Tetragonal MnAl2Ga from first principles

MnAl2Ga was modelled from MnGa3 (P42/mnm; itself a constructed crystal) by replacing 66.7% of the Ga by Al in an ordered pattern.

The geometry is from PBEsol (VASP, 500 eV cutoff) under symmetry constraints. Single-point runs followed with r2SCAN (GPAW). Values from the machine-learned potential MACE-MPA-0 follow a separate relaxation.

Computing times, on virtual CPUs of a shared Intel Xeon server
Method | k-points | One run
PBEsol (VASP) | 5×5×5 | not given
r2SCAN (GPAW) | 5×5×5 | 19 min on 8 CPUs
MVS (VASP) | 5×5×5 | not given
MACE-MPA-0 | n/a | under 1 s on 1 CPU
PBEsol+DMFT (w2dynamics) | 6×6×6 | not given
One run is the wall time to compute the 16-atom cell from scratch, at fixed geometry with those k-points, plus any analysis of its bands, orbitals and charges, which differs between methods. DMFT's k-points and times are for primitive cells, which can have fewer atoms, and one run covers its bands and all the iterations of its loop.

The formation energy's elemental references include antiferromagnetic fcc Mn. Bulk MnAl2Ga was computed with parallel spins. At its relaxed geometry under PBEsol, the lower of two antiparallel starts ends about 30 meV per magnetic atom higher, and no other order was tried.

The crystal is tetragonal (P42/mnm). Its primitive cell in extended XYZ format, in Å:
16
Lattice="6.13 0 0 0 6.13 0 0 0 6.7534" pbc="T T T"
Mn 0.854 0.854 0
Mn 5.276 5.276 0
Mn 2.211 3.919 3.377
Mn 3.919 2.211 3.377
Ga 0 3.065 0
Ga 0 3.065 3.377
Ga 3.065 0 3.377
Ga 3.065 0 0
Al 2.048 2.048 1.736
Al 4.082 4.082 5.018
Al 1.017 5.113 5.112
Al 5.113 1.017 1.641
Al 4.082 4.082 1.736
Al 2.048 2.048 5.018
Al 5.113 1.017 5.112
Al 1.017 5.113 1.641

Band gap (eV): PBEsol gives 0.00, r2SCAN gives 0.16
Formation energy (eV/atom): PBEsol gives −0.222, MACE-MPA-0 gives −0.221
Spin moment per atom (μB): PBEsol gives 0.25, r2SCAN gives 0.25
Volume per atom (Å³): PBEsol gives 15.86, MACE-MPA-0 gives 16.08
Bulk modulus (GPa): MACE-MPA-0 gives 96

It has no band gap in PBEsol, and the states at the Fermi level are mainly Mn d. Dynamical mean-field theory (PBEsol+DMFT in w2dynamics; U = 6 eV and J = 0.76 eV on Mn d) describes the paramagnet at 600 K. Such results depend on U and J. The paramagnet is a metal whose quasiparticles are damped, so its mass enhancement is rough. It has a mass enhancement of 1.8 and unscreened d moments of up to 0.7 μB.

At 0 K, MACE-MPA-0 finds no imaginary vibration at the zone centre.